Relaxed structures: Im-3m Li(100) on Fd-3m SrPd2(100)

5 cells of Li(100) on 2 of SrPd2(100), with [012] along [001]; the film is strained by +0.9% and +0.9% in the plane and −1.2% along its normal. The learned potential PET-MAD placed the film on the substrate, for up to three pairs of terminations. DFT then relaxed up to 6 Å on each side of the interface, with the rest of the substrate held and the rest of the film rigid, and the same atoms of each slab alone.

The interface (Li35Pd24Sr12), relaxed in r2SCAN+rVV10:
71
Lattice="5.5391 5.5391 0 -5.5391 5.5391 0 0 0 35.84" pbc="T T F"
Sr -0.002 0.005 6.944
Sr -0.002 5.544 6.944
Pd -1.429 2.77 8.042
Pd 1.424 2.771 8.038
Pd -1.429 8.309 8.042
Pd 1.424 8.31 8.038
Sr -2.772 5.542 9.085
Sr 2.768 5.542 9.085
Pd 0 1.378 9.927
Pd 0.002 4.167 9.925
Pd 0.001 6.917 9.927
Pd 0.002 9.707 9.925
Sr -2.77 2.772 10.97
Sr 2.769 2.772 10.97
Pd -4.155 5.541 11.912
Pd -1.383 5.542 11.912
Pd 1.384 5.541 11.912
Pd 4.156 5.542 11.912
Sr -0.008 2.769 12.87
Sr 0.005 8.31 12.864
Pd 2.769 4.165 13.837
Pd -2.774 6.913 13.836
Pd -2.772 4.142 13.876
Pd 2.767 6.93 13.877
Sr 0.002 5.54 14.807
Sr 5.534 5.534 14.812
Pd 1.416 2.775 15.747
Pd -1.415 8.302 15.743
Pd -1.375 2.754 15.864
Pd 1.345 8.296 15.853
Sr -2.766 5.415 16.762
Sr 2.769 5.644 16.787
Pd 0.238 1.354 17.741
Pd 0.19 4.17 17.733
Pd -0.258 6.878 17.777
Pd -0.245 9.718 17.766
Li -2.725 8.284 17.988
Li 1.523 8.308 18.483
Li -1.515 2.737 18.623
Li 1.254 5.61 19.637
Li -4.237 5.392 19.685
Li -1.359 5.256 19.845
Li 4.349 5.77 19.755
Li 0.888 2.825 19.851
Li -0.797 8.262 19.995
Li 2.375 7.809 21.076
Li -3.159 7.115 22.11
Li -0.799 2.841 22.232
Li 3.092 4.826 22.153
Li 0.836 9.655 22.322
Li 0.04 6.17 22.353
Li -0.017 0.575 24.022
Li 1.091 3.898 24.022
Li -2.233 5.006 24.022
Li 2.199 7.222 24.022
Li -1.125 8.329 24.022
Li -1.125 2.792 25.687
Li 3.307 5.008 25.687
Li -0.017 6.115 25.687
Li -3.34 7.223 25.687
Li 1.091 9.439 25.687
Li -0.014 0.581 27.335
Li 1.094 3.904 27.335
Li -2.23 5.012 27.335
Li 2.202 7.228 27.335
Li -1.122 8.335 27.335
Li -1.122 2.795 29.162
Li 3.31 5.011 29.162
Li -0.014 6.119 29.162
Li -3.337 7.227 29.162
Li 1.094 9.442 29.162

The strained slab of Im-3m Li(100) alone (Li35), relaxed in r2SCAN+rVV10:
35
Lattice="5.5391 5.5391 0 -5.5391 5.5391 0 0 0 24" pbc="T T F"
Li -1.133 2.711 6.765
Li 3.298 4.927 6.765
Li -0.025 6.035 6.765
Li -3.349 7.142 6.765
Li 1.083 9.358 6.765
Li -0.025 0.494 8.631
Li 1.082 3.818 8.631
Li -2.241 4.926 8.631
Li 2.19 7.141 8.631
Li -1.133 8.249 8.631
Li -1.134 2.708 10.331
Li 3.297 4.924 10.331
Li -0.026 6.032 10.331
Li -3.35 7.139 10.331
Li 1.082 9.355 10.331
Li -0.027 0.491 12.002
Li 1.081 3.814 12.002
Li -2.243 4.922 12.002
Li 2.189 7.138 12.002
Li -1.135 8.246 12.002
Li -1.134 2.708 13.667
Li 3.297 4.924 13.667
Li -0.027 6.032 13.667
Li -3.35 7.14 13.667
Li 1.081 9.355 13.667
Li -0.024 0.497 15.315
Li 1.084 3.82 15.315
Li -2.24 4.928 15.315
Li 2.192 7.144 15.315
Li -1.132 8.252 15.315
Li -1.132 2.712 17.141
Li 3.3 4.927 17.141
Li -0.024 6.035 17.141
Li -3.347 7.143 17.141
Li 1.084 9.359 17.141

The interface (Li35Pd24Sr12), relaxed in r2SCAN+rVV10:
71
Lattice="5.5391 5.5391 0 -5.5391 5.5391 0 0 0 35.84" pbc="T T F"
Pd 1.433 2.768 6.846
Pd 1.433 8.307 6.846
Sr -2.778 5.539 7.23
Sr 2.761 5.539 7.23
Pd -0.029 1.389 8.577
Pd -0.026 4.15 8.579
Pd -0.029 6.928 8.577
Pd -0.025 9.69 8.579
Sr -2.733 2.771 9.472
Sr -2.733 8.31 9.472
Pd -1.415 5.54 10.436
Pd 4.124 5.54 10.436
Pd -4.154 5.54 10.459
Pd 1.385 5.54 10.459
Sr 0.012 2.77 11.42
Sr 0.012 8.309 11.42
Pd -2.77 4.154 12.401
Pd 2.77 4.154 12.401
Pd -2.77 6.924 12.401
Pd 2.77 6.924 12.401
Sr -0.015 5.538 13.328
Sr 5.525 5.532 13.331
Pd -1.387 2.771 14.341
Pd 1.385 2.764 14.344
Pd 1.379 8.303 14.345
Pd -1.381 8.31 14.363
Sr 2.77 5.526 15.238
Sr -2.788 5.555 15.235
Pd -0.017 1.387 16.292
Pd -0.002 4.131 16.297
Pd -0.004 6.887 16.306
Pd 0.024 9.662 16.357
Sr -2.732 8.311 17.25
Sr 2.727 8.326 17.186
Pd 1.514 5.508 18.198
Pd -4.074 5.67 18.238
Li -1.193 5.378 18.29
Li 4.424 5.511 18.251
Li 0.168 2.794 18.543
Li 0.06 7.743 18.725
Li 2.559 6.918 20.168
Li 1.421 9.644 20.179
Li -2.66 6.454 20.407
Li 3.622 4.024 20.535
Li 0.699 4.855 20.524
Li -0.03 1.122 20.647
Li -0.201 7.347 22.039
Li -1.655 3.631 22.061
Li 1.725 2.706 22.459
Li 2.939 5.924 22.648
Li 0.61 10.408 22.68
Li -0.439 1.554 24.09
Li 0.668 4.878 24.09
Li -2.655 5.986 24.09
Li 1.776 8.201 24.09
Li -1.547 9.309 24.09
Li 1.776 2.664 25.755
Li -1.547 3.772 25.755
Li -4.87 4.879 25.755
Li 2.884 5.987 25.755
Li -0.439 7.095 25.755
Li -0.436 1.56 27.403
Li 0.671 4.884 27.403
Li -2.652 5.992 27.403
Li 1.779 8.207 27.403
Li -1.544 9.315 27.403
Li 1.779 2.667 29.229
Li -1.544 3.775 29.229
Li -4.868 4.883 29.229
Li 2.887 5.991 29.229
Li -0.436 7.098 29.229

The interface (Li35Pd24Sr12), relaxed in r2SCAN+rVV10:
71
Lattice="5.5391 5.5391 0 -5.5391 5.5391 0 0 0 35.84" pbc="T T F"
Pd -1.393 2.767 6.98
Pd 1.396 2.767 6.976
Pd -1.393 8.306 6.98
Pd 1.396 8.307 6.976
Sr -2.765 5.54 7.322
Sr 2.775 5.54 7.322
Pd 0.002 1.371 8.825
Pd 0.003 4.17 8.823
Pd 0.003 6.911 8.825
Pd 0.003 9.71 8.823
Sr -2.77 2.772 9.673
Sr 2.769 2.772 9.673
Pd -4.134 5.54 10.688
Pd -1.401 5.54 10.688
Pd 1.405 5.54 10.688
Pd 4.138 5.54 10.688
Sr 0 2.77 11.647
Sr 0 8.309 11.647
Pd -2.771 4.15 12.649
Pd 2.773 4.145 12.641
Pd -2.767 6.928 12.649
Pd 2.766 6.932 12.641
Sr -5.531 5.536 13.556
Sr -0.012 5.542 13.556
Pd -1.379 2.764 14.599
Pd 1.38 2.769 14.603
Pd -1.381 8.306 14.618
Pd 1.379 8.31 14.614
Sr -2.773 5.541 15.44
Sr 2.764 5.533 15.386
Pd 0.006 1.39 16.606
Pd -0.006 4.142 16.599
Pd 0 6.925 16.61
Pd -0.003 9.694 16.607
Sr -2.723 2.769 17.425
Sr 2.73 2.765 17.449
Li 4.256 5.614 18.437
Li 1.223 5.429 18.46
Li -1.203 5.494 18.627
Li -4.343 5.594 18.659
Li 0.038 8.326 18.899
Li -0.017 2.737 19.488
Li -3.168 4.022 20.684
Li -2.085 7.187 20.693
Li 1.649 6.522 20.758
Li 4.338 4.735 20.866
Li 1.967 3.797 21.877
Li -1.69 1.894 22.044
Li -0.774 5.028 21.963
Li -4.418 6.206 22.003
Li 0.186 8.345 22.24
Li 0.183 2.843 23.851
Li -3.14 3.951 23.851
Li 4.615 5.059 23.851
Li 1.291 6.167 23.851
Li -2.032 7.275 23.851
Li 2.399 3.953 25.516
Li -0.924 5.061 25.516
Li -4.248 6.168 25.516
Li 3.507 7.276 25.516
Li 0.184 8.384 25.516
Li 0.186 2.849 27.164
Li -3.137 3.957 27.164
Li 4.617 5.065 27.164
Li 1.294 6.173 27.164
Li -2.029 7.28 27.164
Li 2.402 3.956 28.99
Li -0.921 5.064 28.99
Li -4.245 6.172 28.99
Li 3.51 7.28 28.99
Li 0.187 8.387 28.99
